Relaxed crystal structures

ScRh6Ge4 (P-6m2), relaxed in r2SCAN:
{"group": "P-6m2", "cell": {"a": 7.16, "c": 3.732}, "sites": [["Sc", "1a", 0, 0, 0], ["Rh", "3j", 0.5337, 0.4663, 0], ["Rh", "3k", 0.1962, 0.8038, 0.5], ["Ge", "1c", "1/3", "2/3", 0], ["Ge", "3k", 0.8058, 0.1942, 0.5]]}

ZrRh6Ge4 (P-6m2), relaxed in r2SCAN:
{"group": "P-6m2", "cell": {"a": 7.152, "c": 3.737}, "sites": [["Zr", "1a", 0, 0, 0], ["Rh", "3j", 0.5333, 0.4667, 0], ["Rh", "3k", 0.1947, 0.8053, 0.5], ["Ge", "1c", "1/3", "2/3", 0], ["Ge", "3k", 0.8048, 0.1952, 0.5]]}

TmRh6Si4 (P-6m2), relaxed in r2SCAN:
{"group": "P-6m2", "cell": {"a": 6.96, "c": 3.739}, "sites": [["Tm", "1a", 0, 0, 0], ["Rh", "3j", 0.5329, 0.4671, 0], ["Rh", "3k", 0.1975, 0.8025, 0.5], ["Si", "1c", "1/3", "2/3", 0], ["Si", "3k", 0.8004, 0.1996, 0.5]]}

SrPd4Ga6 (P-6m2), relaxed in r2SCAN:
{"group": "P-6m2", "cell": {"a": 7.329, "c": 4.107}, "sites": [["Sr", "1a", 0, 0, 0], ["Pd", "1c", "1/3", "2/3", 0], ["Pd", "3k", 0.7949, 0.2051, 0.5], ["Ga", "3j", 0.5352, 0.4648, 0], ["Ga", "3k", 0.2007, 0.7993, 0.5]]}

LaRh6Si4 (P-6m2), relaxed in r2SCAN:
{"group": "P-6m2", "cell": {"a": 7.009, "c": 3.815}, "sites": [["La", "1a", 0, 0, 0], ["Rh", "3j", 0.5326, 0.4674, 0], ["Rh", "3k", 0.2008, 0.7992, 0.5], ["Si", "1c", "1/3", "2/3", 0], ["Si", "3k", 0.796, 0.204, 0.5]]}
